Relaxed surfaces of Hf6RuSb2 (P-62m)

Miller indices refer to the conventional cell with roughly a = 7.8 Å, c = 3.6 Å. A slab's termination, or an adsorbate's site, needn't be the most stable one. Unless it was free, the lattice is the bulk crystal's, which may come from another functional.

A (10-10) slab (12 Hf, 2 Ru and 4 Sb atoms), relaxed in r2SCAN:
18
Lattice="3.5857 0 0 0 7.7973 0 0 0 27.1458" pbc="T T F"
Sb 1.793 3.885 7.949
Hf 0 6.196 7.897
Hf 1.793 1.064 8.552
Ru 0 7.785 10.008
Hf 0 3.174 10.267
Hf 1.793 5.819 10.293
Hf 1.793 0.967 11.819
Sb 1.793 3.879 12.513
Hf 0 6.208 12.92
Hf 0 2.309 14.226
Sb 1.793 7.778 14.632
Hf 1.793 4.866 15.327
Hf 1.793 1.92 16.852
Hf 0 7.073 16.879
Ru 0 3.887 17.138
Hf 1.793 4.963 18.594
Hf 0 2.297 19.249
Sb 1.793 7.783 19.197

A (11-20) slab (18 Hf, 3 Ru and 6 Sb atoms), relaxed in r2SCAN with the first 9 atoms held:
27
Lattice="3.5857 0 0 0 13.5053 0 0 0 25.7031" pbc="T T F"
Hf 1.793 5.075 11.399
Hf 1.793 8.43 11.399
Sb 1.793 2.251 12.367
Ru 0 6.753 12.367
Sb 1.793 11.254 12.367
Hf 0 0 13.152
Hf 0 4.056 13.924
Hf 0 9.449 13.924
Hf 1.793 6.753 14.304
Hf 1.793 1.723 7.679
Hf 1.793 11.782 7.679
Ru 0 0 8.287
Sb 1.793 4.567 8.432
Sb 1.793 8.938 8.432
Hf 0 6.753 9.4
Hf 0 2.692 10.049
Hf 0 10.813 10.049
Hf 1.793 0 10.356
Hf 1.793 1.69 15.253
Hf 1.793 11.815 15.253
Sb 1.793 4.502 16.337
Sb 1.793 9.003 16.337
Ru 0 0 16.37
Hf 0 6.753 16.686
Hf 0 2.538 17.598
Hf 0 10.967 17.598
Hf 1.793 0 18.204

A (21-30) slab (30 Hf, 5 Ru and 10 Sb atoms), relaxed in r2SCAN with the first 18 atoms held:
45
Lattice="3.5857 0 0 0 20.6297 0 0 0 28.5157" pbc="T T F"
Sb 1.793 2.947 12.171
Hf 0 10.31 12.34
Hf 1.793 16.2 12.605
Sb 1.793 19.156 13.022
Hf 1.793 7.734 13.223
Hf 1.793 12.905 13.239
Hf 0 0.885 13.367
Hf 0 5.014 13.359
Ru 0 14.735 13.873
Sb 1.793 10.315 14.723
Hf 0 17.678 14.892
Hf 1.793 2.938 15.157
Sb 1.793 5.894 15.574
Hf 1.793 15.102 15.775
Hf 1.793 20.273 15.791
Hf 0 8.253 15.92
Hf 0 12.382 15.911
Ru 0 1.474 16.425
Hf 1.793 1.489 7.658
Sb 1.793 4.402 7.911
Hf 1.793 18.76 8.315
Hf 0 6.629 8.614
Ru 0 20.562 8.602
Sb 1.793 16.123 9.595
Hf 0 2.916 9.819
Hf 1.793 8.934 10.119
Sb 1.793 11.848 10.424
Hf 1.793 0.336 10.631
Hf 1.793 5.488 10.753
Hf 0 18.264 10.833
Hf 0 14.165 10.955
Ru 0 7.417 11.127
Sb 1.793 17.659 17.336
Hf 0 4.461 17.416
Hf 1.793 10.283 17.63
Hf 0 15.517 18.116
Sb 1.793 13.232 18.201
Hf 0 19.782 18.214
Hf 1.793 1.732 18.28
Hf 1.793 6.993 18.359
Ru 0 8.958 19.18
Sb 1.793 4.243 19.791
Hf 0 11.435 19.76
Hf 0 6.298 20.749
Hf 1.793 8.763 20.992

A (11-21) slab (24 Hf, 4 Ru and 8 Sb atoms), relaxed in r2SCAN with the first 18 atoms held:
36
Lattice="8.5822 0 0 -2.0439 8.3353 0 0 0 24.2453" pbc="T T F"
Hf 3.411 4.349 10.139
Ru 5.04 6.425 10.147
Hf 1.414 1.803 10.679
Hf 6.953 0.641 10.811
Hf -1.033 6.906 10.811
Hf 6.455 3.86 11.201
Hf 2.211 7.188 11.201
Sb 4.291 1.824 11.467
Sb 0.749 4.602 11.467
Ru 0 0 12.787
Hf 4.909 6.258 12.778
Hf 2.913 3.713 13.318
Hf 2.509 0.48 13.45
Hf -0.131 2.551 13.45
Hf 5.753 0.763 13.84
Hf -0.629 5.769 13.84
Sb 5.789 3.733 14.106
Sb 2.247 6.512 14.106
Ru 3.579 4.562 7.65
Hf 2.092 2.668 7.749
Hf 6.145 5.114 8.295
Hf 3.503 7.186 8.295
Hf 6.492 8.276 8.315
Sb 7.841 2.754 8.438
Sb 0.807 8.272 8.438
Hf 5.014 2.063 8.709
Hf 0.809 5.361 8.709
Hf 6.318 8.054 15.386
Ru 1.43 1.823 15.5
Hf 4.396 5.605 15.865
Hf 3.896 2.351 15.957
Hf 1.356 4.344 15.957
Hf 7.273 2.659 16.28
Hf 0.85 7.697 16.28
Sb 5.758 0.18 16.908
Sb -1.197 5.635 16.908
